Relaxed structures from a DFT study of an O vacancy near the interface of SiO2 on Si3N4

They can include metastable forms and reference structures, such as a clean host or a free molecule. Learned potentials proposed many of the starting structures, and made any amorphous part.

A periodic cell (H11N81O74Si97, charge -1, net moment 1 μB), relaxed in r2SCAN:
263
Lattice="11.3 0 0 0 11.3 0 0.0291 0.0511 25.4063" pbc="T T T"
O 6.285 10.156 0.122
Si 6.845 8.636 0.243
N 1.778 6.456 0.3
N 10.673 7.798 0.326
Si 3.187 9.723 0.295
O 10.495 10.56 0.308
Si 9.628 2.241 0.672
O 4.986 5.921 0.759
N 4.172 8.364 0.798
N 1.642 9.242 0.842
O 11.095 2.912 0.891
Si 1.167 1.988 1.038
Si 6.141 4.84 1.104
N 3.752 11.143 1.07
N 8.319 3.106 1.296
Si 3.478 3.832 1.304
Si 9.903 6.509 1.259
Si 5.489 10.925 1.266
N 6.258 1.052 1.589
O 2.569 2.528 1.647
N 5.095 3.534 1.709
N 9.252 0.855 1.803
N 6.606 7.961 1.819
N 11.157 5.467 1.923
Si 1.482 6.114 1.919
Si 10.61 11.109 1.87
Si 7.771 1.597 2.064
N 0.673 0.862 2.198
N 2.687 4.957 2.3
Si 5.012 8.417 2.366
N 7.116 5.289 2.453
Si 1.286 9.169 2.549
Si 5.511 2.164 2.708
Si 8.035 3.888 2.817
N 9.138 7.089 2.831
N 10.962 9.74 2.826
N 5.193 10.06 2.779
H 10.254 9.012 2.881
Si 3.737 11.018 2.868
Si 7.392 6.941 2.952
N 1.461 7.519 3.035
N 7.068 2.542 3.402
Si 10.971 4.598 3.408
H 3.615 6.89 3.477
N 2.367 10.166 3.478
N 4.3 1.265 3.602
N 0.876 3.413 3.706
N 9.495 3.827 3.73
N 4.404 7.485 3.683
Si 0.708 1.681 3.817
Si 2.378 4.238 3.827
H 9.73 1.865 4.116
N 10.47 1.261 4.439
Si 9.661 6.71 4.482
N 11.164 5.979 4.579
N 6.835 7.389 4.573
N 2.425 5.663 4.707
Si 1.345 6.907 4.698
N 1.967 1.128 4.873
N 3.437 3.519 4.96
Si 3.528 1.857 5.088
N 8.448 5.547 5.09
Si 1.898 10.7 5.08
H 7.444 2.44 5.216
Si 5.252 7.207 5.157
Si 9.051 4.018 5.458
N 0.34 10.397 5.657
Si 10.303 0.303 5.793
N 9.291 7.772 5.804
Si 3.317 4.981 5.942
Si 7.809 6.844 5.909
N 8.108 2.69 5.956
N 4.881 5.657 6
N 1.856 7.689 6.185
N 3.1 10.128 6.187
H 5.593 10.695 6.253
N 8.946 10.663 6.271
H 10.872 5.001 6.382
N 5.08 8.273 6.547
N 4.206 1.524 6.642
N 10.191 4.303 6.654
Si 3.365 8.516 6.781
Si 9.328 9.065 6.879
Si 4.345 11.11 6.889
N 10.764 0.833 7.325
N 2.285 5.154 7.346
Si 5.817 5.256 7.415
N 7.022 6.547 7.379
Si 0.385 10.624 7.372
Si 7.51 2.463 7.552
N 6.101 3.533 7.61
Si 1.83 6.778 7.722
N 7.729 9.139 7.741
Si 8.034 10.878 7.763
N 6.84 0.837 7.878
Si 6.349 8.129 7.856
N 10.789 9.262 7.93
N 1.66 0.177 8.134
Si 4.707 2.543 8.054
N 0.622 3.124 8.237
Si 10.286 3.757 8.24
N 3.175 7.668 8.297
Si 0.557 1.459 8.46
N 8.962 2.68 8.512
Si 1.981 4.039 8.613
N 4.288 10.785 8.597
N 4.925 5.534 8.829
N 3.312 3.094 8.859
N 0.585 6.937 8.92
Si 5.692 0.344 9.185
N 8.909 11.15 9.215
Si 0.27 8.599 9.297
Si 4.303 7 9.429
Si 2.665 10.93 9.4
N 5.622 8.132 9.461
Si 9.442 1.453 9.647
N 5.164 1.852 9.642
N 10.231 4.838 9.571
H 5.267 4.954 9.587
N 1.728 9.517 9.856
N 11.124 1.298 10.025
N 1.715 4.823 10.135
H 9.416 4.734 10.156
Si 0.249 5.728 10.184
N 6.464 10.632 10.284
Si 3.631 2.246 10.382
N 2.607 0.892 10.584
Si 8.042 11.171 10.687
Si 5.841 9.138 10.842
N 10.903 8.702 10.873
N 8.391 1.571 10.985
N 3.853 6.489 11.019
H 8.79 7.071 11.005
Si 2.921 5.001 11.33
Si 0.728 1.078 11.515
Si 1.161 9.275 11.462
N 3.68 3.463 11.679
Si 9.968 7.557 11.739
N 11.153 6.255 11.811
O 6.993 8.73 11.948
N 4.431 9.179 11.904
Si 3.73 7.64 12.3
N 0.922 10.729 12.274
N 8.632 10.761 12.264
N 2.012 8.029 12.401
Si 8.97 1.187 12.54
N 10.592 1.626 12.694
O 2.216 5.416 12.752
Si 1.133 6.619 12.912
O 5.582 4.711 12.962
Si 7.369 9.941 13.014
N 6.019 11.061 13.048
Si 4.462 3.532 13.258
N 9.594 8.167 13.301
Si 4.543 10.246 13.32
H 10.135 9.01 13.483
O 3.214 11.131 13.577
O 7.908 1.667 13.702
O 5.281 2.215 13.655
N 4.635 7.047 13.744
Si 1.631 10.791 13.805
Si 5.985 5.954 13.916
O 7.441 6.737 13.892
Si 6.404 1.137 13.99
Si 0.02 1.923 14.158
O 1.084 3.14 14.255
O 0.795 6.875 14.496
Si 8.396 7.94 14.502
O 3.524 3.782 14.612
O 0.854 0.606 14.654
N 7.527 9.428 14.66
O 1.431 9.452 14.685
N 4.804 9.541 14.911
Si 4.473 7.914 15.231
O 10.212 2.219 15.295
O 6.17 5.178 15.345
Si 2.183 3.316 15.432
Si 1.478 8.032 15.43
O 6.323 0.511 15.505
Si 6.244 10.169 15.65
O 2.998 7.627 15.801
O 9.11 7.752 15.944
O 2.405 1.894 16.253
O 5.575 7.415 16.346
O 1.5 4.374 16.523
Si 6.292 5.998 16.726
Si 10.242 1.99 16.873
O 10.449 5.77 16.877
O 0.796 8.225 16.883
O 8.766 1.502 17.249
Si 9.27 6.809 17.242
O 0.086 0.95 17.318
O 6.16 9.952 17.276
Si 1.693 0.893 17.366
O 7.779 6.149 17.364
Si 0.18 4.667 17.461
O 1.987 10.566 17.466
O 10.58 3.349 17.66
O 5.433 5.159 17.77
Si 1.236 9.243 18.081
O 4.679 2.789 18.353
Si 7.958 1.807 18.596
O 7.262 3.27 18.556
Si 5.845 10.766 18.647
O 2.269 1.556 18.739
Si 5.784 3.918 18.724
O 9.637 7.559 18.654
O 11.125 9.716 18.739
O 4.384 0.151 18.78
O 6.829 0.712 18.775
O 0.56 5.153 18.949
Si 3.834 1.64 19.124
O 2.126 8.381 19.172
Si 9.985 8.887 19.538
O 9.001 1.6 19.807
O 8.584 9.652 19.793
O 6.052 9.847 19.978
O 5.741 4.596 20.186
O 3.917 6.608 20.289
Si 0.756 5.003 20.541
Si 2.552 7.493 20.485
O 3.95 2.13 20.661
O 1.864 3.835 20.728
Si 7.395 9.871 20.893
O 1.374 6.46 20.965
O 10.613 8.787 21.049
Si 4.904 5.607 21.128
Si 8.948 1.062 21.327
O 10.685 4.589 21.368
Si 3.159 3.256 21.506
O 7.667 0.052 21.564
O 10.231 0.126 21.64
O 2.891 8.527 21.697
O 4.022 4.545 21.996
O 5.951 6.441 22.026
O 7.321 8.702 22.022
O 8.949 2.478 22.148
Si 10.822 10.003 22.134
O 1.098 10.306 22.386
Si 10.069 3.607 22.553
O 2.68 2.442 22.795
Si 6.907 7.395 22.923
Si 2.175 9.237 22.947
O 11.293 2.663 23.012
O 8.246 6.615 23.446
O 10.082 9.484 23.472
Si 1.428 2.908 23.67
O 1.463 4.595 23.716
O 1.267 8.147 23.744
O 9.467 4.429 23.834
O 3.675 6.547 23.973
O 3.208 9.84 24.052
N 6.104 7.801 24.382
Si 2.544 5.493 24.546
H 9.498 1.815 24.707
Si 8.551 5.526 24.658
O 1.535 1.84 24.887
O 7.085 4.928 25.131
Si 4.695 7.174 25.109
Si 9.937 9.252 25.058
O 3.363 4.23 25.156
Si 1.045 7.966 25.332
O 8.423 8.883 25.378

A periodic cell (H11N81O74Si97, charge -2), relaxed in r2SCAN:
263
Lattice="11.3 0 0 0 11.3 0 0.0291 0.0511 25.4063" pbc="T T T"
Si 0.984 7.847 0.094
O 6.19 10.046 0.123
N 8.729 6.107 0.329
Si 6.898 8.567 0.26
Si 3.209 9.672 0.33
O 10.571 10.606 0.275
N 1.629 6.316 0.484
N 10.678 7.888 0.538
Si 9.697 2.362 0.709
O 5.065 5.853 0.762
N 4.147 8.291 0.847
N 1.672 9.224 0.89
O 11.13 3.12 1.021
Si 6.228 4.732 1.013
Si 1.177 2.114 1.101
N 3.774 11.114 1.085
N 8.293 3.116 1.254
Si 3.599 3.828 1.34
Si 5.509 10.864 1.294
Si 9.852 6.536 1.439
N 6.332 0.952 1.645
N 5.197 3.415 1.633
O 2.618 2.564 1.658
N 9.338 0.929 1.777
N 6.585 7.948 1.846
Si 10.673 11.159 1.831
Si 7.826 1.595 2.04
N 0.701 0.928 2.2
Si 1.609 6.007 2.169
N 3.019 4.99 2.404
Si 5 8.392 2.392
N 7.077 5.252 2.465
Si 1.288 9.193 2.578
Si 5.582 2.121 2.711
Si 8.089 3.915 2.788
N 10.978 9.817 2.845
N 5.173 10.032 2.824
H 10.258 9.096 2.88
Si 3.744 11.024 2.879
Si 7.365 6.908 2.957
N 9.064 7.228 2.966
Si 11.11 4.864 3.121
N 1.485 7.573 3.092
N 7.143 2.519 3.396
H 3.726 6.749 3.452
N 2.365 10.206 3.509
N 4.322 1.274 3.628
N 9.579 3.917 3.647
N 0.868 3.438 3.662
N 4.365 7.485 3.722
Si 0.704 1.746 3.82
Si 2.343 4.278 3.823
H 9.737 1.904 4.073
N 10.461 1.302 4.441
Si 9.621 6.749 4.524
N 11.129 6.089 4.572
N 6.799 7.338 4.617
Si 1.31 6.947 4.716
N 2.374 5.685 4.77
N 1.951 1.157 4.91
N 3.387 3.538 5.018
Si 3.515 1.884 5.085
Si 1.882 10.736 5.082
H 7.478 2.482 5.157
N 8.456 5.531 5.161
Si 5.222 7.201 5.174
Si 9.142 4.016 5.351
N 0.317 10.418 5.669
Si 10.273 0.325 5.76
N 8.121 2.729 5.926
Si 7.776 6.808 5.942
N 9.233 7.77 5.897
Si 3.279 4.986 5.96
N 4.836 5.674 6.057
N 1.834 7.722 6.234
N 3.061 10.156 6.238
H 11.062 4.817 6.251
N 8.914 10.691 6.277
H 5.554 10.681 6.414
N 10.306 4.217 6.563
N 5.049 8.287 6.571
N 4.176 1.542 6.681
Si 3.336 8.534 6.794
Si 9.268 9.085 6.899
Si 4.278 11.14 6.95
N 10.73 0.863 7.309
N 2.265 5.187 7.399
Si 5.78 5.28 7.443
N 6.988 6.56 7.432
Si 0.348 10.646 7.365
Si 7.492 2.517 7.494
N 6.072 3.553 7.638
Si 1.819 6.811 7.742
Si 7.977 10.916 7.738
Si 6.316 8.149 7.849
N 7.677 9.189 7.775
N 6.804 0.895 7.907
N 10.746 9.308 7.967
Si 4.683 2.559 8.066
N 1.624 0.206 8.153
Si 10.284 3.803 8.179
N 0.606 3.151 8.301
N 3.158 7.703 8.342
Si 0.528 1.493 8.403
N 8.937 2.749 8.486
Si 1.964 4.072 8.638
N 4.221 10.859 8.693
N 3.279 3.103 8.884
N 4.898 5.541 8.877
N 0.587 6.978 8.967
Si 5.669 0.392 9.22
N 8.873 11.201 9.187
Si 0.235 8.628 9.303
Si 4.289 7.023 9.442
Si 2.603 10.976 9.428
N 10.231 4.868 9.54
N 5.606 8.158 9.477
Si 9.401 1.503 9.576
H 5.286 4.995 9.639
N 5.109 1.876 9.712
N 1.697 9.563 9.884
N 11.082 1.279 9.977
H 9.333 4.922 9.997
N 1.696 4.832 10.182
Si 0.238 5.75 10.191
N 6.461 10.673 10.306
Si 3.577 2.308 10.408
N 2.421 1.004 10.676
Si 8.048 11.209 10.666
Si 5.855 9.161 10.836
N 10.895 8.712 10.902
N 8.433 1.611 10.984
N 3.85 6.51 11.048
H 8.787 7.073 11.039
Si 0.654 0.879 11.366
Si 2.914 5.035 11.355
Si 1.167 9.233 11.472
N 3.667 3.49 11.716
N 11.151 6.263 11.839
Si 9.969 7.561 11.763
O 7.023 8.762 11.939
N 4.454 9.201 11.922
N 8.693 10.779 12.232
Si 3.75 7.66 12.317
N 0.944 10.697 12.29
N 2.022 8.03 12.416
Si 9.075 1.192 12.488
N 10.775 1.61 12.604
O 2.219 5.426 12.792
O 5.609 4.763 12.926
Si 1.136 6.625 12.935
Si 7.424 9.965 12.998
N 6.074 11.089 13.045
Si 4.528 3.558 13.247
N 9.611 8.183 13.323
Si 4.597 10.268 13.32
H 10.168 9.013 13.505
O 5.415 2.273 13.608
O 3.254 11.156 13.552
O 8.042 1.651 13.688
N 4.649 7.072 13.759
Si 1.689 10.765 13.812
Si 6.004 5.986 13.909
O 7.455 6.775 13.901
Si 6.506 1.166 13.967
Si 0.105 1.898 14.138
O 1.204 3.075 14.177
O 0.823 6.892 14.521
Si 8.411 7.971 14.522
O 0.89 0.571 14.647
O 3.604 3.761 14.618
O 1.516 9.441 14.695
N 7.565 9.469 14.652
N 4.84 9.564 14.907
O 10.257 2.218 15.211
O 6.19 5.174 15.314
Si 4.511 7.934 15.252
Si 2.25 3.294 15.41
O 6.384 0.552 15.484
Si 1.519 8.03 15.466
Si 6.278 10.21 15.639
O 3.041 7.638 15.842
O 9.114 7.791 15.966
O 2.427 1.876 16.238
O 5.627 7.407 16.338
O 1.52 4.365 16.44
Si 6.332 5.974 16.71
Si 10.231 2.018 16.81
O 10.504 5.801 16.802
O 0.8 8.246 16.888
O 8.737 1.581 17.168
Si 9.307 6.799 17.227
O 6.15 9.972 17.248
O 0.077 0.986 17.269
O 7.832 6.1 17.313
Si 1.684 0.907 17.372
Si 0.212 4.68 17.395
O 1.943 10.581 17.492
O 10.57 3.388 17.558
O 5.488 5.122 17.746
Si 1.179 9.263 18.114
O 4.69 2.804 18.392
Si 7.98 1.788 18.577
Si 5.824 10.781 18.627
O 6.825 0.714 18.703
O 2.256 1.592 18.726
O 7.285 3.256 18.651
O 9.669 7.501 18.651
O 11.046 9.717 18.723
O 4.367 0.178 18.751
Si 5.806 3.923 18.771
O 0.61 5.119 18.877
Si 3.82 1.659 19.143
O 2.035 8.415 19.22
Si 9.954 8.84 19.553
O 9.072 1.443 19.706
O 8.524 9.553 19.76
O 6.009 9.845 19.935
O 3.727 6.513 20.142
O 5.713 4.66 20.193
Si 0.696 4.954 20.491
Si 2.433 7.447 20.493
O 3.901 2.115 20.685
O 1.812 3.8 20.708
O 1.231 6.431 20.934
Si 7.347 9.823 20.868
O 10.584 8.716 21.045
Si 4.756 5.636 21.071
O 10.598 4.512 21.218
Si 8.978 0.956 21.259
Si 3.093 3.242 21.529
O 7.654 11.311 21.483
O 10.232 11.308 21.631
O 2.834 8.376 21.758
O 5.608 6.662 21.935
O 8.945 2.378 22.02
O 3.946 4.549 21.96
O 7.238 8.696 22.006
Si 10.814 9.893 22.182
Si 10.008 3.551 22.449
O 1.094 10.159 22.419
O 2.626 2.452 22.828
O 11.284 2.686 22.92
Si 6.742 7.369 22.854
Si 2.153 9.094 23.041
O 7.945 6.331 23.072
O 10.099 9.374 23.515
Si 1.364 2.952 23.688
O 9.328 4.34 23.66
O 1.424 4.622 23.748
O 1.268 8.03 23.888
O 3.591 6.545 24.102
O 3.213 9.757 24.077
Si 8.266 5.378 24.407
N 6.114 7.742 24.396
H 9.723 1.928 24.739
Si 2.471 5.48 24.675
O 1.409 1.922 24.929
O 6.859 4.61 24.886
Si 9.97 9.255 25.139
O 3.327 4.213 25.201
Si 4.713 7.117 25.169
O 8.416 9.089 25.402

A periodic cell (H11N81O74Si97, charge -1, net moment 1 μB), relaxed in r2SCAN:
263
Lattice="11.3 0 0 0 11.3 0 0.0291 0.0511 25.4063" pbc="T T T"
Si 0.941 7.942 0.009
O 6.179 10.155 0.114
Si 6.837 8.665 0.217
Si 3.181 9.721 0.335
O 10.494 10.73 0.272
N 9.065 5.817 0.419
N 1.499 6.375 0.406
N 10.618 8.063 0.389
Si 9.687 2.4 0.756
O 4.973 5.928 0.798
N 4.147 8.36 0.848
N 1.647 9.249 0.895
Si 1.15 2.121 1.114
O 11.118 3.146 1.115
Si 6.141 4.824 1.054
N 3.732 11.157 1.103
N 8.267 3.144 1.257
Si 3.481 3.892 1.332
Si 5.47 10.943 1.292
Si 9.957 6.768 1.353
N 6.266 1.053 1.625
O 2.596 2.56 1.667
N 5.091 3.538 1.706
N 9.295 0.973 1.849
N 6.629 8.015 1.821
Si 10.628 11.197 1.853
Si 7.773 1.65 2.048
Si 1.236 6.027 2.071
N 0.68 0.94 2.227
N 2.695 5.009 2.327
N 7.075 5.324 2.444
Si 5.022 8.436 2.38
Si 1.251 9.188 2.584
Si 5.523 2.197 2.721
Si 8.065 3.971 2.762
N 10.947 9.835 2.829
N 5.179 10.077 2.812
Si 7.403 6.959 2.935
N 9.153 7.188 2.941
H 10.219 9.134 2.934
Si 3.724 11.033 2.892
N 1.355 7.542 3.107
N 7.094 2.602 3.391
Si 11.12 4.664 3.429
H 3.629 6.878 3.435
N 2.357 10.171 3.518
N 4.302 1.287 3.633
N 9.562 3.921 3.657
N 4.386 7.499 3.691
N 0.926 3.399 3.829
Si 2.406 4.269 3.842
Si 0.721 1.698 3.867
H 9.71 1.754 4.01
N 10.472 1.295 4.481
Si 9.657 6.726 4.537
N 6.821 7.384 4.587
N 11.153 6.007 4.689
Si 1.331 6.927 4.747
N 2.424 5.687 4.755
N 1.97 1.121 4.936
N 3.458 3.536 5.001
Si 3.529 1.871 5.106
N 8.441 5.539 5.112
Si 1.893 10.697 5.106
H 7.431 2.479 5.17
Si 5.238 7.208 5.153
Si 9.08 4.012 5.395
N 0.326 10.386 5.682
Si 10.283 0.292 5.784
N 8.09 2.711 5.928
Si 7.781 6.824 5.918
N 9.258 7.759 5.879
Si 3.315 4.988 5.968
N 4.872 5.67 6.037
N 1.851 7.701 6.244
N 3.077 10.129 6.248
H 10.906 4.946 6.333
N 8.921 10.665 6.282
H 5.56 10.671 6.408
N 10.214 4.26 6.619
N 5.066 8.271 6.567
N 4.183 1.528 6.691
Si 3.358 8.512 6.812
Si 9.287 9.065 6.909
Si 4.289 11.123 6.962
N 10.741 0.834 7.32
N 2.288 5.162 7.391
Si 5.803 5.264 7.434
N 7.012 6.545 7.41
Si 0.361 10.62 7.384
Si 7.489 2.485 7.515
N 6.078 3.534 7.64
Si 1.835 6.785 7.757
N 7.695 9.158 7.771
Si 7.987 10.889 7.752
N 6.81 0.866 7.913
Si 6.332 8.125 7.856
N 10.757 9.277 7.972
Si 4.689 2.543 8.083
N 1.637 0.189 8.157
Si 10.268 3.78 8.215
N 0.601 3.14 8.276
N 3.175 7.677 8.347
Si 0.539 1.477 8.41
N 8.937 2.707 8.495
Si 1.967 4.049 8.637
N 4.23 10.835 8.697
N 3.28 3.078 8.89
N 4.919 5.524 8.863
N 0.593 6.943 8.966
Si 5.677 0.367 9.232
N 8.885 11.167 9.196
Si 0.243 8.596 9.313
Si 4.308 6.997 9.45
Si 2.61 10.952 9.438
N 5.625 8.132 9.477
Si 9.411 1.467 9.591
N 10.232 4.837 9.574
H 5.296 4.966 9.621
N 5.115 1.854 9.715
N 1.703 9.536 9.882
N 11.096 1.263 9.979
H 9.352 4.864 10.069
N 1.707 4.807 10.18
Si 0.247 5.721 10.208
N 6.474 10.645 10.306
Si 3.583 2.284 10.42
N 2.429 0.979 10.679
Si 8.06 11.177 10.681
Si 5.869 9.134 10.844
N 10.906 8.68 10.907
N 8.445 1.579 10.994
N 3.866 6.481 11.046
H 8.797 7.043 11.053
Si 0.662 0.853 11.375
Si 2.928 5.008 11.36
Si 1.179 9.205 11.477
N 3.682 3.466 11.72
N 11.164 6.237 11.848
Si 9.977 7.533 11.778
O 7.039 8.735 11.94
N 4.465 9.175 11.916
N 8.709 10.748 12.24
Si 3.766 7.633 12.32
N 0.954 10.67 12.29
N 2.037 8.001 12.413
Si 9.09 1.161 12.5
N 10.79 1.587 12.603
O 2.233 5.4 12.792
O 5.628 4.736 12.929
Si 1.152 6.599 12.942
Si 7.437 9.934 13.008
N 6.089 11.062 13.043
Si 4.547 3.534 13.255
N 9.623 8.157 13.336
Si 4.608 10.246 13.317
H 10.189 8.979 13.526
O 3.263 11.135 13.542
O 5.432 2.244 13.601
O 8.06 1.618 13.7
N 4.665 7.046 13.755
Si 1.7 10.742 13.816
Si 6.02 5.959 13.916
O 7.47 6.747 13.904
Si 6.52 1.137 13.971
Si 0.133 1.887 14.132
O 1.251 3.045 14.149
O 0.836 6.867 14.524
Si 8.421 7.942 14.534
O 0.897 0.547 14.645
O 3.631 3.74 14.627
O 1.53 9.414 14.693
N 7.571 9.439 14.66
N 4.844 9.541 14.899
O 10.3 2.25 15.204
Si 4.523 7.911 15.246
O 6.2 5.152 15.325
Si 2.268 3.273 15.406
O 6.388 0.524 15.485
Si 1.536 8.004 15.466
Si 6.278 10.182 15.641
O 3.057 7.607 15.837
O 9.12 7.762 15.979
O 2.429 1.858 16.241
O 5.646 7.396 16.328
O 1.525 4.345 16.424
Si 6.333 5.961 16.717
Si 10.245 2.013 16.797
O 10.5 5.761 16.8
O 0.824 8.214 16.891
O 8.727 1.6 17.092
O 0.068 0.952 17.25
Si 9.312 6.765 17.236
O 6.13 9.945 17.248
O 7.83 6.081 17.334
Si 1.677 0.887 17.368
Si 0.227 4.659 17.394
O 1.956 10.564 17.48
O 10.606 3.356 17.588
O 5.458 5.134 17.752
Si 1.206 9.242 18.105
O 4.655 2.8 18.396
Si 7.956 1.796 18.493
O 6.817 0.708 18.648
O 7.255 3.256 18.579
Si 5.816 10.774 18.616
O 2.236 1.569 18.731
O 9.698 7.462 18.659
O 11.067 9.69 18.708
O 4.361 0.167 18.766
Si 5.78 3.915 18.751
O 0.643 5.128 18.866
Si 3.799 1.645 19.151
O 2.077 8.408 19.214
Si 9.979 8.813 19.539
O 9.059 1.463 19.611
O 8.539 9.504 19.749
O 6.026 9.851 19.932
O 5.721 4.622 20.193
O 3.801 6.538 20.2
Si 0.724 4.97 20.479
Si 2.483 7.459 20.496
O 3.886 2.096 20.697
O 1.824 3.806 20.716
Si 7.369 9.811 20.849
O 1.282 6.438 20.932
O 10.624 8.737 21.035
Si 4.805 5.606 21.099
Si 9 0.972 21.155
O 10.616 4.54 21.203
O 7.712 11.299 21.446
O 10.307 0.075 21.462
Si 3.097 3.235 21.538
O 2.872 8.419 21.75
O 8.948 2.385 21.929
O 3.964 4.533 21.98
O 5.726 6.551 21.996
O 7.231 8.701 22.009
Si 10.861 9.988 22.083
O 1.139 10.247 22.35
Si 9.99 3.554 22.389
O 2.608 2.462 22.845
O 11.25 2.688 22.909
Si 6.78 7.39 22.894
Si 2.173 9.175 22.994
O 8.058 6.489 23.26
O 10.087 9.602 23.432
O 9.234 4.303 23.581
Si 1.327 2.969 23.669
O 1.377 4.641 23.715
O 1.241 8.136 23.822
O 3.531 6.597 24.104
O 3.197 9.816 24.085
N 6.057 7.796 24.395
Si 8.35 5.376 24.463
Si 2.398 5.523 24.641
H 9.753 1.965 24.789
O 1.349 1.965 24.938
O 6.869 4.776 24.971
Si 9.904 9.427 25.028
O 3.264 4.266 25.189
Si 4.657 7.173 25.161
O 8.364 9.088 25.254
